Relaxed structures from a DFT study of these cases:
- an O vacancy with added H near the interface of amorphous Al2O3 on amorphous InGaZnO4
- an O vacancy near the interface of amorphous Al2O3 on amorphous InGaZnO4

They can include metastable forms and reference structures, such as a clean host or a free molecule. Learned potentials proposed many of the starting structures, and made any amorphous part.

A periodic cell (Al52Ga20HIn20O157Zn20, charge +1), relaxed in r2SCAN:
270
Lattice="11 0 0 0 11 0 0 0 25.6374" pbc="T T T"
O 7.575 9.481 0.217
O 0.278 9.914 0.236
Ga 8.296 3.753 0.311
In 2.573 3.946 0.492
O 5.696 7.187 0.645
Zn 6.949 0.251 0.689
Zn 3.549 0.535 0.672
In 9.41 9.088 1.047
Ga 5.69 5.302 1.068
O 8.962 5.333 1.088
In 3.574 7.514 1.078
O 1.39 7.717 1.132
O 5.853 3.229 1.171
In 10.945 6.143 1.163
O 3.837 5.384 1.317
O 3.088 2.197 1.643
O 9.081 2.667 1.61
Zn 10.985 2.895 1.638
O 3.33 9.819 1.603
O 0.401 0.969 1.738
Zn 1.453 9.638 1.845
O 0.924 4.478 2.18
O 5.813 0.284 2.356
O 9.635 7.547 2.531
O 8.775 10.604 2.456
Ga 5.775 2.118 2.568
O 6.384 5.566 2.857
Zn 8.434 5.822 2.94
Ga 10.349 0.308 3.076
O 4.278 7.707 3.095
Ga 2.832 2.023 3.437
Zn 8.83 2.889 3.503
O 0.382 9.735 3.5
In 4.244 9.888 3.501
O 1.03 6.722 3.723
O 7.138 2.094 3.824
O 4.582 2.688 3.892
Zn 4.973 4.699 3.954
Ga 1.326 4.882 3.973
Ga 10.712 7.989 3.977
In 7.349 10.922 4.123
O 2.885 0.371 4.194
O 9.339 4.56 4.256
Zn 2.849 7.132 4.274
In 6.006 7.331 4.295
O 1.624 3.018 4.353
O 10.085 1.472 4.479
O 5.99 9.402 4.492
O 3.196 5.202 4.564
O 7.909 6.916 4.983
O 2.925 8.843 5.14
Zn 1.561 10.197 5.056
Ga 5.733 2.438 5.493
O 6.163 4.253 5.515
O 8.733 10.059 5.47
Zn 0.113 2.949 5.632
O 10.632 8.139 5.78
O 0.844 4.907 5.917
In 8.242 5.013 5.942
O 6.632 0.928 5.974
O 5.058 6.846 6.15
In 2.8 4.052 6.37
In 9.725 0.548 6.461
O 4.165 2.344 6.588
In 8.629 8.242 6.574
Zn 0.272 6.545 6.73
O 0.768 10.751 6.749
In 3.856 8.312 6.937
O 9.734 2.623 7.031
Zn 2.776 0.932 7.059
O 1.508 2.497 7.137
O 4.141 10.415 7.315
Zn 5.625 5.41 7.394
O 9.372 6.327 7.37
O 1.713 7.697 7.636
In 6.34 10.838 7.685
O 7.402 4.453 7.785
O 7.04 8.831 7.828
Ga 0.786 9.303 7.918
O 3.983 4.519 8.035
O 8.432 0.447 8.168
In 8.066 2.58 8.491
Ga 4.39 2.725 8.561
O 6.065 1.899 8.679
In 0.262 3.08 8.714
O 10.106 9.103 8.704
Zn 8.491 5.578 8.998
O 4.169 8.345 9.04
O 3.295 1.189 9.106
Ga 3.852 10.246 9.233
O 5.938 6.105 9.325
O 1.929 9.817 9.355
O 9.455 3.879 9.558
Zn 2.275 7.622 9.593
In 6.274 8.161 9.67
O 10.856 1.3 9.803
O 5.677 10.404 9.828
O 1.645 3.959 9.976
In 9.326 10.929 10.004
Zn 1.603 0.574 10.09
Ga 9.982 7.939 10.203
O 8.329 7.07 10.264
O 4.486 3.404 10.397
Ga 4.702 5.258 10.382
O 0.51 6.996 10.427
Zn 6.083 1.309 10.576
O 8.063 1.549 10.655
O 3.241 6.418 10.768
Ga 2.787 3.051 11.175
O 9.718 9.402 11.377
In 9.432 2.9 11.483
In 1.232 5.413 11.624
O 2.159 1.415 11.705
O 3.428 9.343 11.827
Zn 7.513 6.236 11.953
Ga 4.248 7.449 12.022
O 5.925 8.392 11.951
O 5.449 5.815 12.107
O 5.317 1.183 12.291
O 0.086 3.671 12.275
O 8.169 4.448 12.334
Zn 5.032 10.311 12.395
O 2.806 4.291 12.515
O 10.042 1.173 12.892
Ga 0.922 1.264 13.047
H 7.577 1.883 13.012
Ga 9.8 8.912 13.17
O 8.337 7.673 13.263
Ga 2.301 9.111 13.3
Zn 4.441 4.597 13.448
O 0.554 8.271 13.44
O 3.22 7.351 13.505
Ga 5.375 2.396 13.673
O 0.539 5.629 13.664
Ga 6.722 8.398 13.755
O 7.485 2.282 13.895
O 1.525 10.742 13.892
Al 8.034 4.064 14.009
O 6.29 10.142 14.029
Al 0.188 3.968 14.072
O 1.092 2.485 14.36
Al 0.656 6.989 14.684
O 9.526 9.898 14.68
O 9.543 3.678 14.816
In 9.394 1.008 14.9
O 7.44 5.454 14.959
O 3.155 9.239 15.088
O 5.76 7.57 15.205
O 4.145 5.66 15.287
Al 3.654 7.498 15.297
O 5.243 1.465 15.362
Al 1.983 10.438 15.624
Al 6.17 10.966 15.582
O 10.223 7.211 15.671
Al 5.822 5.712 15.82
O 2.003 6.769 15.758
O 3.089 3.398 15.889
Al 8.621 6.482 16.029
Al 1.46 2.501 16.116
O 0.695 4.251 16.077
Al 2.481 5.048 16.095
O 7.806 0.343 16.186
Al 9.873 8.944 16.182
O 2.294 0.976 16.335
O 8.186 8.231 16.328
O 0.538 9.647 16.365
O 10.594 1.85 16.507
Al 4.588 2.727 16.467
Al 9.877 3.557 16.68
O 5.785 4.067 16.677
O 5.554 9.768 16.744
Al 6.523 8.236 16.898
O 8.939 5.105 17.116
O 8.11 2.774 17.216
O 6.702 6.367 17.306
O 4.004 7.652 17.28
Al 7.309 4.285 17.576
O 2.778 10.151 17.737
Al 7.886 1.13 17.775
Al 4.245 9.307 17.837
O 2.55 5.209 17.867
O 4.307 1.941 17.989
O 1.561 2.57 18.08
Al 1.048 9.575 18.074
Al 2.655 1.03 18.181
Al 2.767 6.878 18.336
O 10.326 3.497 18.499
O 10.175 9.074 18.453
Al 10.896 1.771 18.644
O 1.387 7.932 18.555
O 6.485 0.51 18.65
O 9.329 0.782 18.728
Al 1.184 4.297 18.653
O 6.742 8.48 18.679
O 0.881 0.189 18.825
O 0.124 5.725 18.861
Al 7.214 6.766 19.113
Al 9.466 5.025 19.214
Al 10.71 7.413 19.238
O 7.482 4.72 19.286
O 8.953 6.816 19.28
Al 5.129 1.489 19.512
O 4.577 9.327 19.632
Al 9.493 10.268 19.623
Al 6.393 9.945 19.794
O 3.34 0.863 19.926
O 3.473 6.734 19.954
O 5.963 6.365 20.314
O 0.449 1.904 20.445
O 1.879 4.24 20.356
O 6.013 2.786 20.462
O 8.013 10.139 20.492
Al 0.988 0.187 20.712
Al 4.866 7.744 20.745
Al 6.164 4.607 20.781
O 2.064 9.733 20.833
O 5.59 0.329 20.894
O 9.773 4.706 20.939
O 0.109 7.463 20.972
Al 3.76 10.424 20.967
Al 2.959 5.468 21.066
O 10.461 10.338 21.054
O 6.228 8.749 21.449
Al 1.295 2.989 21.483
O 4.388 4.558 21.628
Al 6.616 1.646 21.832
Al 0.061 5.78 21.81
Al 1.661 8.165 21.762
O 3.632 8.267 21.997
Al 7.604 9.605 22.133
O 1.833 6.286 22.154
O 8.278 2.337 22.255
O 7.196 4.853 22.291
Al 8.88 4.192 22.395
O 1.007 0.455 22.522
O 2.691 2.452 22.503
O 0.435 3.975 22.637
O 3.872 10.925 22.767
Al 4.148 3.359 22.917
Al 10.613 10.231 22.858
O 7.002 0.092 23.009
O 9.072 9.072 22.987
O 5.614 2.384 23.13
O 9.79 5.939 23.085
Al 2.472 0.847 23.305
O 0.768 8.846 23.266
O 5.029 6.442 23.571
Al 4.151 7.914 23.63
Al 6.581 5.758 23.699
Al 5.359 10.832 23.747
Al 9.283 7.458 23.765
Al 8.716 1.722 23.878
O 10.01 0.53 24.18
O 9.317 3.545 24.209
O 7.582 7.163 24.191
O 5.368 9.123 24.245
Al 0.103 3.939 24.334
O 4.063 3.475 24.683
O 2.834 8.05 24.763
O 2.147 0.533 24.965
Al 5.718 2.645 25.022
Al 1.048 8.393 25.009
O 6.691 4.606 25.087
O 5.203 0.809 25.237
O 7.508 1.952 25.182
O 0.999 5.155 25.213
O 10.27 7.663 25.229
Al 6.562 8.222 25.198
O 0.589 2.58 25.346
Al 0.443 0.745 25.502

A periodic cell (Al52Ga20HIn20O157Zn20, charge +1), relaxed in r2SCAN:
270
Lattice="11 0 0 0 11 0 0 0 25.6374" pbc="T T T"
O 7.575 9.489 0.217
O 0.283 9.922 0.236
Ga 8.293 3.768 0.327
In 2.566 3.947 0.5
O 5.688 7.188 0.641
Zn 6.968 0.266 0.701
Zn 3.568 0.537 0.69
Ga 5.683 5.303 1.081
O 8.959 5.345 1.103
In 3.568 7.514 1.085
O 1.387 7.723 1.138
In 9.41 9.096 1.052
O 5.853 3.235 1.179
In 10.945 6.147 1.174
O 3.829 5.387 1.316
O 3.094 2.201 1.647
O 9.088 2.672 1.608
Zn 10.988 2.901 1.647
O 3.335 9.814 1.604
O 0.408 0.978 1.74
Zn 1.458 9.647 1.848
O 0.935 4.481 2.169
O 5.807 0.289 2.349
O 8.77 10.626 2.43
O 9.632 7.557 2.534
Ga 5.771 2.122 2.575
O 6.376 5.562 2.864
Zn 8.432 5.832 2.962
Ga 10.346 0.311 3.071
O 4.275 7.695 3.095
Ga 2.827 2.023 3.441
Zn 8.833 2.887 3.505
O 0.377 9.737 3.492
In 4.243 9.877 3.506
O 1.019 6.709 3.713
O 7.142 2.095 3.817
O 4.577 2.684 3.899
Zn 4.969 4.696 3.97
Ga 1.32 4.868 3.977
Ga 10.713 7.99 3.977
In 7.345 10.922 4.111
O 2.887 0.366 4.186
O 1.594 3.003 4.334
O 9.351 4.556 4.254
Zn 2.842 7.114 4.264
In 6.005 7.32 4.298
O 10.081 1.47 4.469
O 5.999 9.388 4.47
O 3.187 5.186 4.572
O 7.911 6.89 4.974
Zn 1.564 10.196 5.046
O 2.913 8.828 5.124
O 8.742 10.043 5.429
Ga 5.713 2.432 5.503
O 6.162 4.242 5.521
Zn 0.114 2.944 5.647
O 10.632 8.133 5.78
O 6.591 0.903 5.944
O 0.845 4.901 5.916
In 8.254 4.985 5.948
O 5.04 6.823 6.137
In 9.727 0.537 6.438
In 2.794 4.066 6.406
O 4.151 2.355 6.601
In 8.627 8.232 6.56
Zn 0.266 6.533 6.731
O 0.768 10.744 6.733
In 3.833 8.285 6.926
O 9.72 2.614 7.015
Zn 2.761 0.93 7.057
O 1.503 2.502 7.141
O 4.123 10.394 7.28
Zn 5.637 5.393 7.383
O 9.375 6.309 7.365
O 1.701 7.679 7.625
In 6.331 10.815 7.659
O 7.406 4.425 7.786
O 7.02 8.8 7.785
Ga 0.774 9.289 7.893
O 8.423 0.4 8.11
O 3.992 4.517 8.07
In 8.065 2.539 8.486
Ga 4.39 2.696 8.584
O 6.058 1.866 8.672
In 0.259 3.046 8.743
O 10.091 9.064 8.672
Zn 8.525 5.52 8.989
O 4.147 8.327 9.024
O 3.29 1.152 9.092
Ga 3.847 10.23 9.193
O 5.909 6.098 9.304
O 1.917 9.782 9.337
O 9.453 3.828 9.571
Zn 2.236 7.647 9.605
In 6.248 8.15 9.637
O 10.884 1.205 9.7
O 5.679 10.362 9.781
In 9.336 10.881 9.95
O 1.65 3.935 9.987
Zn 1.617 0.533 10.106
O 8.292 7.033 10.223
Ga 9.946 7.89 10.16
Ga 4.615 5.251 10.292
O 4.459 3.395 10.397
O 0.48 6.98 10.436
O 8.081 1.495 10.549
Zn 6.128 1.233 10.585
O 3.182 6.411 10.755
Ga 2.783 3.034 11.208
O 9.66 9.337 11.34
In 9.354 2.83 11.525
In 1.2 5.393 11.63
O 2.147 1.396 11.707
Zn 7.397 6.14 11.813
O 3.353 9.303 11.837
O 5.872 8.39 11.926
O 5.396 5.798 12.041
Ga 4.206 7.416 12.015
O 5.223 1.163 12.221
O 0.032 3.686 12.244
O 8.17 4.444 12.29
Zn 4.92 10.318 12.395
O 2.786 4.288 12.54
O 10.079 1.149 12.806
Ga 0.927 1.235 13.061
Ga 9.746 8.845 13.114
O 8.271 7.589 13.294
Ga 2.254 9.068 13.336
Zn 4.503 4.472 13.373
O 3.207 7.341 13.522
Ga 5.61 2.339 13.604
O 0.482 8.25 13.551
O 0.477 5.637 13.702
Ga 6.676 8.433 13.684
O 7.516 2.251 13.888
Al 8.01 3.925 13.934
O 1.526 10.722 13.911
Al 0.162 3.955 14.027
O 6.229 10.156 14.009
O 1.096 2.499 14.338
H 7.729 6.173 14.331
O 9.457 9.945 14.537
In 9.193 1.103 14.737
O 7.269 5.383 14.711
O 9.538 3.642 14.785
Al 0.577 6.95 14.789
O 3.118 9.215 15.124
O 5.853 7.606 15.216
O 5.257 1.485 15.336
O 4.165 5.7 15.326
Al 3.617 7.486 15.31
Al 1.984 10.458 15.646
Al 6.149 10.987 15.561
Al 5.846 5.772 15.812
O 1.989 6.752 15.783
O 3.104 3.408 15.868
O 10.265 7.307 15.924
Al 9.884 9.104 16.025
Al 1.463 2.502 16.093
O 0.697 4.247 16.107
Al 2.507 5.045 16.09
O 7.795 0.314 16.167
O 2.333 0.998 16.329
Al 4.62 2.752 16.421
O 0.495 9.759 16.411
O 10.602 1.835 16.495
Al 9.909 3.526 16.632
O 8.29 8.476 16.569
O 5.829 4.124 16.657
O 5.541 9.806 16.748
Al 6.562 8.326 16.876
Al 8.893 6.798 16.968
O 8.936 5.029 17.054
O 8.119 2.721 17.248
O 6.851 6.447 17.244
O 4.047 7.651 17.284
Al 7.342 4.225 17.561
O 2.785 10.162 17.734
Al 7.909 1.07 17.761
Al 4.251 9.314 17.848
O 2.58 5.202 17.872
O 4.356 1.98 17.966
O 1.584 2.579 18.075
Al 1.056 9.601 18.113
Al 2.687 1.059 18.171
Al 2.828 6.864 18.329
O 10.342 3.488 18.495
O 1.468 7.935 18.537
Al 10.91 1.756 18.599
Al 1.206 4.29 18.632
O 6.505 0.487 18.663
O 9.348 0.751 18.731
O 6.666 8.458 18.707
O 10.309 9.088 18.664
O 0.127 5.731 18.845
O 0.923 0.223 18.852
O 8.962 6.841 18.853
Al 7.145 6.747 19.094
Al 9.492 4.97 19.173
Al 10.845 7.439 19.24
O 7.495 4.779 19.256
Al 5.162 1.506 19.494
O 4.557 9.348 19.658
Al 9.51 10.281 19.688
Al 6.384 9.951 19.814
O 3.382 0.898 19.908
O 3.5 6.73 19.962
O 5.971 6.371 20.35
O 0.439 1.932 20.444
O 1.865 4.263 20.36
O 6.045 2.809 20.454
O 8.012 10.089 20.502
Al 0.969 0.223 20.739
Al 6.149 4.611 20.82
Al 4.857 7.765 20.768
O 5.611 0.355 20.901
O 9.714 4.816 20.917
O 2.052 9.767 20.851
O 0.091 7.466 20.982
Al 3.754 10.468 20.962
Al 2.956 5.478 21.073
O 10.436 10.414 21.13
Al 1.284 3.006 21.485
O 6.21 8.761 21.484
O 4.384 4.561 21.63
Al 6.626 1.664 21.839
Al 0.053 5.8 21.825
Al 1.664 8.193 21.79
O 3.609 8.268 22.013
O 1.822 6.296 22.156
Al 7.6 9.612 22.158
O 8.291 2.359 22.262
O 7.197 4.864 22.307
Al 8.892 4.219 22.407
O 2.675 2.493 22.523
O 1.016 0.491 22.551
O 0.361 3.983 22.612
O 3.877 10.956 22.763
Al 4.147 3.376 22.931
Al 10.614 10.265 22.905
O 7.006 0.108 23.017
O 9.068 9.083 23.014
O 5.619 2.409 23.128
O 9.782 5.957 23.097
Al 2.483 0.878 23.327
O 0.765 8.863 23.279
O 5.024 6.446 23.557
Al 4.148 7.919 23.641
Al 6.576 5.768 23.717
Al 9.273 7.471 23.789
Al 5.361 10.842 23.751
Al 8.72 1.745 23.891
O 10.01 0.551 24.204
O 9.313 3.563 24.227
O 7.574 7.173 24.203
Al 0.098 3.948 24.337
O 5.362 9.133 24.251
O 4.064 3.483 24.694
O 2.829 8.049 24.768
O 2.162 0.543 24.982
Al 5.72 2.654 25.031
Al 1.047 8.399 25.022
O 6.687 4.614 25.097
O 5.206 0.822 25.235
O 7.508 1.964 25.188
O 0.996 5.168 25.202
O 10.271 7.669 25.241
Al 6.556 8.235 25.211
O 0.603 2.592 25.342
Al 0.457 0.757 25.515

A periodic cell (Al52Ga20HIn20O157Zn20, charge +1), relaxed in r2SCAN:
270
Lattice="11 0 0 0 11 0 0 0 25.6374" pbc="T T T"
O 7.578 9.486 0.22
O 0.286 9.919 0.228
Ga 8.295 3.757 0.311
In 2.57 3.952 0.494
O 5.696 7.182 0.632
Zn 6.963 0.262 0.686
Zn 3.561 0.545 0.685
In 9.416 9.092 1.048
Ga 5.69 5.302 1.075
O 8.96 5.334 1.09
In 3.575 7.515 1.072
O 1.393 7.722 1.131
O 5.858 3.236 1.171
In 10.946 6.147 1.178
O 3.836 5.388 1.314
O 3.094 2.21 1.642
O 9.086 2.665 1.601
Zn 10.988 2.898 1.636
O 3.345 9.812 1.588
O 0.413 0.974 1.733
Zn 1.467 9.648 1.836
O 0.928 4.475 2.184
O 5.821 0.287 2.348
O 8.788 10.613 2.442
O 9.641 7.549 2.535
Ga 5.79 2.121 2.567
O 6.387 5.564 2.861
Zn 8.439 5.822 2.95
Ga 10.363 0.307 3.071
O 4.291 7.701 3.086
Ga 2.84 2.026 3.435
Zn 8.845 2.887 3.499
O 0.395 9.735 3.492
In 4.266 9.882 3.485
O 1.038 6.719 3.712
O 7.156 2.09 3.815
O 4.592 2.684 3.889
Zn 4.981 4.696 3.966
Ga 1.336 4.878 3.975
Ga 10.725 7.991 3.976
In 7.364 10.917 4.11
O 2.9 0.362 4.156
O 9.35 4.556 4.254
Zn 2.858 7.129 4.261
In 6.017 7.322 4.295
O 1.637 3.014 4.363
O 10.105 1.473 4.469
O 6.011 9.39 4.472
O 3.204 5.201 4.567
O 7.921 6.9 4.981
Zn 1.591 10.2 5.037
O 2.946 8.839 5.127
O 8.759 10.047 5.441
Ga 5.724 2.423 5.491
O 6.171 4.233 5.518
Zn 0.12 2.956 5.644
O 10.65 8.134 5.781
O 6.602 0.896 5.939
O 0.85 4.905 5.908
In 8.252 4.995 5.945
O 5.075 6.837 6.152
In 9.756 0.538 6.438
In 2.798 4.046 6.377
O 4.154 2.327 6.586
In 8.645 8.234 6.566
Zn 0.28 6.535 6.73
O 0.805 10.746 6.734
In 3.863 8.301 6.928
O 9.73 2.616 7.016
Zn 2.75 0.931 7.093
O 1.501 2.503 7.153
O 4.134 10.41 7.316
Zn 5.638 5.404 7.4
O 9.386 6.31 7.371
O 1.736 7.682 7.617
In 6.343 10.816 7.659
O 7.407 4.439 7.787
O 7.043 8.81 7.806
Ga 0.806 9.288 7.892
O 3.999 4.509 8.027
O 8.436 0.406 8.104
In 8.075 2.547 8.463
Ga 4.418 2.713 8.54
O 6.076 1.859 8.643
O 10.12 9.063 8.66
In 0.258 3.042 8.76
Zn 8.523 5.533 8.998
O 4.183 8.33 9.033
O 3.315 1.181 9.144
Ga 3.871 10.235 9.228
O 5.942 6.093 9.342
O 1.946 9.778 9.348
O 9.438 3.824 9.578
Zn 2.291 7.635 9.586
O 10.904 1.185 9.675
In 6.28 8.149 9.651
O 5.696 10.374 9.82
In 9.343 10.886 9.932
O 1.723 3.887 9.956
Zn 1.617 0.513 10.129
O 8.339 7.047 10.242
Ga 10 7.895 10.155
O 4.561 3.386 10.369
Ga 4.712 5.244 10.399
O 0.531 6.961 10.39
Zn 6.119 1.279 10.563
O 8.081 1.493 10.554
O 3.247 6.422 10.778
Ga 2.879 2.959 11.139
O 9.719 9.365 11.323
In 1.334 5.37 11.541
In 9.262 2.865 11.556
O 2.146 1.388 11.729
O 3.444 9.361 11.845
Zn 7.494 6.234 11.915
O 5.929 8.386 11.957
O 10.966 3.787 12.127
O 5.438 5.818 12.126
Ga 4.249 7.44 12.055
O 5.335 1.194 12.27
O 8.107 4.474 12.37
Zn 5.061 10.329 12.382
O 2.899 4.218 12.459
O 10.085 1.229 12.856
Ga 0.938 1.293 13.1
Ga 9.807 8.886 13.103
O 8.346 7.629 13.267
Ga 2.321 9.172 13.315
Zn 4.53 4.454 13.418
O 0.579 8.29 13.387
O 3.219 7.393 13.542
Ga 5.722 2.356 13.659
O 0.798 5.588 13.664
Ga 6.747 8.407 13.727
Al 0.12 4.017 13.857
O 7.619 2.342 14.03
O 6.317 10.138 14.034
O 1.509 10.774 13.951
Al 8.022 4.058 14.051
O 1.058 2.63 14.334
Al 0.738 7 14.607
O 9.47 9.906 14.578
In 9.217 1.044 14.789
O 9.617 4.027 14.821
O 7.384 5.412 15.047
O 3.13 9.266 15.124
O 5.786 7.609 15.21
O 5.266 1.405 15.337
O 4.141 5.679 15.327
Al 3.623 7.526 15.331
O 10.255 7.224 15.523
Al 6.192 10.922 15.601
Al 1.957 10.454 15.69
Al 5.808 5.849 15.771
O 1.988 6.794 15.8
O 3.027 3.412 15.857
Al 8.719 6.434 15.924
Al 9.849 8.948 16.037
Al 1.352 2.528 16.117
Al 2.471 5.07 16.102
O 7.812 0.286 16.233
O 2.292 1.038 16.32
O 10.5 1.916 16.35
O 8.22 8.147 16.339
Al 4.375 2.484 16.383
O 0.718 4.283 16.431
O 0.462 9.676 16.387
Al 9.875 3.616 16.675
O 5.556 9.751 16.768
O 5.558 4.041 16.919
Al 6.553 8.232 16.934
O 8.931 5.166 17.149
O 7.998 2.838 17.153
O 3.986 7.681 17.279
O 6.581 6.318 17.367
H 4.888 4.447 17.507
Al 7.305 4.379 17.597
O 2.713 10.163 17.701
Al 7.868 1.181 17.766
Al 4.205 9.336 17.828
O 2.674 5.214 17.879
O 4.228 1.883 17.994
O 1.494 2.531 18.121
Al 0.965 9.57 18.109
Al 2.571 1.015 18.235
Al 2.766 6.9 18.344
O 10.23 3.48 18.518
Al 1.163 4.328 18.499
O 6.466 0.54 18.647
O 1.374 7.932 18.555
O 10.182 9.083 18.577
O 9.307 0.827 18.741
O 6.777 8.482 18.697
Al 10.86 1.813 18.775
O 0.113 5.734 18.847
O 0.848 0.2 18.862
Al 7.216 6.774 19.164
O 7.472 4.728 19.317
Al 9.47 5.025 19.252
Al 10.695 7.417 19.276
O 8.947 6.807 19.35
Al 5.094 1.476 19.521
O 4.566 9.338 19.611
Al 9.477 10.31 19.66
Al 6.383 9.962 19.793
O 3.295 0.842 19.961
O 3.47 6.764 19.961
O 1.863 4.262 20.294
O 5.946 6.367 20.333
O 0.427 1.907 20.519
O 5.979 2.788 20.455
O 7.99 10.189 20.509
Al 0.983 0.184 20.76
Al 6.145 4.607 20.801
Al 4.862 7.753 20.75
O 2.033 9.714 20.831
O 5.567 0.328 20.894
O 9.786 4.69 20.967
Al 2.945 5.469 21.036
O 0.107 7.446 21
Al 3.738 10.391 20.997
O 10.431 10.381 21.099
O 6.231 8.756 21.434
Al 1.317 3.038 21.462
O 4.37 4.559 21.615
Al 6.6 1.645 21.83
Al 0.075 5.772 21.839
Al 1.649 8.16 21.774
O 3.645 8.328 21.994
Al 7.596 9.616 22.139
O 1.859 6.298 22.156
O 8.261 2.342 22.251
O 7.184 4.859 22.297
Al 8.861 4.196 22.404
O 2.691 2.458 22.49
O 1.022 0.422 22.562
O 0.494 4.018 22.647
O 3.87 10.936 22.783
Al 4.14 3.37 22.915
Al 10.604 10.232 22.889
O 6.988 0.1 23.011
O 9.058 9.076 22.998
O 5.608 2.399 23.126
O 9.79 5.938 23.102
Al 2.479 0.868 23.322
O 0.751 8.829 23.274
O 5.022 6.455 23.537
Al 4.151 7.93 23.626
Al 6.57 5.77 23.703
Al 9.28 7.461 23.773
Al 5.354 10.839 23.76
Al 8.714 1.73 23.872
O 10.003 0.536 24.189
O 9.325 3.546 24.192
O 7.578 7.167 24.192
O 5.372 9.129 24.248
Al 0.108 3.957 24.333
O 4.059 3.486 24.681
O 2.833 8.052 24.756
O 2.159 0.558 24.982
Al 5.718 2.659 25.019
Al 1.047 8.389 25.014
O 6.685 4.61 25.082
O 5.209 0.824 25.242
O 7.51 1.966 25.177
O 0.996 5.17 25.223
O 10.264 7.666 25.24
Al 6.566 8.229 25.203
O 0.589 2.592 25.34
Al 0.45 0.755 25.502
